Relaxed structures from a DFT study of one Mn atom on free-standing monolayer 1H-WS2 with a vacancy of one W and all its six S neighbours

They can include metastable forms and reference structures, such as a clean host or a free molecule. Learned potentials proposed many of the starting structures, and made any amorphous part.

A slab (MnS48W26, net moment 1 μB), relaxed in r2SCAN+rVV10:
75
Lattice="14.2655 8.2362 0 -14.2655 8.2362 0 0 0 17" pbc="T T F"
S 2.922 1.737 6.916
S -4.763 4.54 6.878
S -1.535 4.478 6.896
S 1.521 4.525 6.884
S 4.701 4.545 6.907
S 7.902 4.573 6.905
S -9.666 7.35 6.903
S -6.398 7.319 6.9
S -3.186 7.296 6.906
S -0.02 7.337 6.899
S 3.142 7.332 6.899
S 6.347 7.331 6.906
S 9.613 7.315 6.9
S -8.018 10.065 6.908
S -4.789 10.072 6.9
S -1.599 10.114 6.904
S 1.535 10.13 6.904
S 4.721 10.099 6.899
S 7.947 10.076 6.879
S 6.292 12.827 6.903
S -3.15 12.881 6.892
S 3.052 12.912 6.902
S -0.043 13.042 6.906
S -2.9 1.677 7.098
W -3.173 5.426 8.449
W 9.534 10.958 8.403
W -1.271 2.745 8.548
W 4.628 2.708 8.457
W 1.349 2.763 8.454
W -6.364 5.482 8.455
W -0.013 5.489 8.465
W 3.13 5.481 8.457
W 6.309 5.483 8.456
W 9.509 5.496 8.468
W 11.248 8.001 8.545
W -11.294 8.138 8.457
W -8.012 8.237 8.457
W -4.792 8.228 8.456
W -1.604 8.255 8.456
W 1.557 8.272 8.457
W 4.736 8.256 8.456
W 7.971 8.253 8.453
W -6.393 10.974 8.46
W -3.193 11.008 8.457
W 3.121 11.038 8.455
W 6.325 10.988 8.458
W -0.037 11.08 8.458
W 4.672 13.759 8.458
W -1.67 13.892 8.455
W 1.553 13.927 8.46
Mn 0.073 16.416 8.699
S 2.915 1.735 10.002
S -4.748 4.508 9.99
S -1.556 4.505 10.049
S 1.531 4.525 10.029
S 4.701 4.549 10.008
S 7.893 4.57 10.02
S -6.396 7.318 10.01
S -3.19 7.292 10.002
S -0.021 7.345 10.019
S 3.143 7.332 10.012
S 6.346 7.336 10.003
S 9.58 7.333 10.043
S -9.668 7.35 10.013
S -8.02 10.062 10.009
S -4.787 10.069 10.014
S -1.601 10.11 10.01
S 1.535 10.129 10.009
S 4.72 10.098 10.013
S 7.977 10.076 9.991
S 6.292 12.828 10.007
S -3.142 12.87 10.022
S 3.054 12.913 10.015
S -0.044 13.037 10.004
S 12.462 9.272 10.122

A slab (MnS48W26, net moment 3 μB), relaxed in r2SCAN+rVV10:
75
Lattice="14.2655 8.2362 0 -14.2655 8.2362 0 0 0 17" pbc="T T F"
S 2.969 1.713 6.947
S -1.535 4.471 6.942
S 1.563 4.463 6.942
S 4.738 4.527 6.949
S -7.931 4.579 6.945
S -9.617 7.342 6.949
S -6.349 7.313 6.944
S -3.149 7.302 6.946
S 0.013 7.302 6.944
S 3.17 7.303 6.945
S 6.367 7.311 6.946
S 9.625 7.33 6.942
S -7.968 10.055 6.947
S -4.74 10.075 6.945
S -1.552 10.105 6.949
S 1.573 10.108 6.947
S 4.757 10.077 6.945
S -6.318 12.81 6.945
S -3.083 12.887 6.942
S 3.098 12.892 6.949
S 0.001 13.044 6.947
S -2.95 1.702 6.96
S -4.718 4.528 6.951
S 7.984 10.057 6.952
W -4.655 2.687 8.5
W -1.386 2.678 8.5
W 1.411 2.663 8.5
W -3.138 5.447 8.5
W 0.017 5.438 8.5
W 3.157 5.449 8.5
W -9.548 5.512 8.5
W -6.328 5.474 8.5
W 6.345 5.469 8.501
W -11.255 8.14 8.499
W 11.252 8.096 8.5
Mn -14.255 8.229 8.499
W -7.96 8.229 8.5
W -4.746 8.229 8.5
W -1.565 8.242 8.5
W 1.588 8.245 8.5
W 4.765 8.231 8.501
W 7.979 8.229 8.501
W -9.585 10.927 8.5
W -6.347 10.974 8.5
W -3.141 11.013 8.5
W 3.159 11.015 8.501
W 6.36 10.978 8.501
W 0.01 11.073 8.5
W -4.701 13.738 8.5
W -1.6 13.919 8.5
W 1.588 13.913 8.5
S -2.949 1.702 10.04
S -4.718 4.528 10.049
S 7.985 10.058 10.05
S 2.968 1.712 10.053
S -1.535 4.47 10.058
S 1.563 4.462 10.058
S 4.738 4.527 10.051
S -7.932 4.579 10.055
S -9.617 7.343 10.051
S -6.349 7.313 10.056
S -3.149 7.302 10.054
S 0.012 7.302 10.056
S 3.17 7.302 10.056
S 6.367 7.311 10.055
S 9.626 7.33 10.058
S -7.968 10.055 10.054
S -4.74 10.075 10.055
S -1.552 10.105 10.051
S 1.573 10.109 10.054
S 4.757 10.078 10.057
S -6.317 12.81 10.056
S -3.083 12.887 10.058
S 3.098 12.893 10.051
S 0.001 13.045 10.053

A slab (MnS48W26, net moment 3 μB), relaxed in r2SCAN+rVV10:
75
Lattice="14.2655 8.2362 0 -14.2655 8.2362 0 0 0 17" pbc="T T F"
S -4.737 4.531 6.949
S -1.567 4.459 6.948
S 1.534 4.466 6.948
S 7.926 4.584 6.947
S -9.625 7.337 6.939
S -6.367 7.316 6.948
S -3.172 7.306 6.946
S -0.014 7.302 6.947
S 3.146 7.304 6.947
S 6.345 7.317 6.946
S 9.612 7.349 6.948
S 11.287 9.946 6.944
S -4.761 10.082 6.947
S 4.738 10.079 6.947
S 7.965 10.06 6.949
S 6.319 12.815 6.945
S -3.109 12.897 6.947
S 3.091 12.89 6.939
S 4.713 4.531 6.951
S -11.311 9.936 6.956
S -7.986 10.064 6.953
S -1.575 10.111 6.951
S 1.549 10.107 6.953
S -0.002 13.05 6.956
W -1.432 2.645 8.502
W 1.4 2.659 8.5
W 4.655 2.692 8.502
W -0.018 5.436 8.502
W 3.135 5.449 8.502
W -6.343 5.473 8.502
W -3.159 5.453 8.502
W 6.321 5.477 8.503
W 9.541 5.52 8.502
W -11.254 8.092 8.499
W 11.251 8.139 8.502
W -7.98 8.233 8.501
W -4.766 8.235 8.502
W -1.591 8.245 8.502
W 1.563 8.242 8.502
W 4.743 8.233 8.502
W 7.956 8.232 8.502
Mn 14.253 8.234 8.502
W 9.581 10.931 8.502
W -6.364 10.984 8.502
W -3.16 11.019 8.502
W 3.138 11.017 8.501
W 6.346 10.979 8.502
W -0.012 11.081 8.502
W 4.706 13.746 8.5
W -1.612 13.917 8.5
W 1.623 13.923 8.499
S -11.313 9.933 10.045
S -0.001 13.053 10.044
S -4.738 4.531 10.055
S -1.566 4.459 10.055
S 1.534 4.465 10.055
S 4.713 4.531 10.054
S 7.927 4.584 10.057
S -9.627 7.337 10.061
S -6.368 7.316 10.056
S -3.172 7.305 10.059
S -0.014 7.302 10.057
S 3.146 7.304 10.057
S 6.345 7.317 10.058
S 9.612 7.349 10.055
S 11.288 9.946 10.059
S -7.987 10.063 10.051
S -4.76 10.082 10.057
S -1.576 10.112 10.053
S 1.549 10.108 10.051
S 4.738 10.08 10.056
S 7.965 10.06 10.055
S 6.318 12.816 10.058
S -3.108 12.897 10.055
S 3.091 12.891 10.061
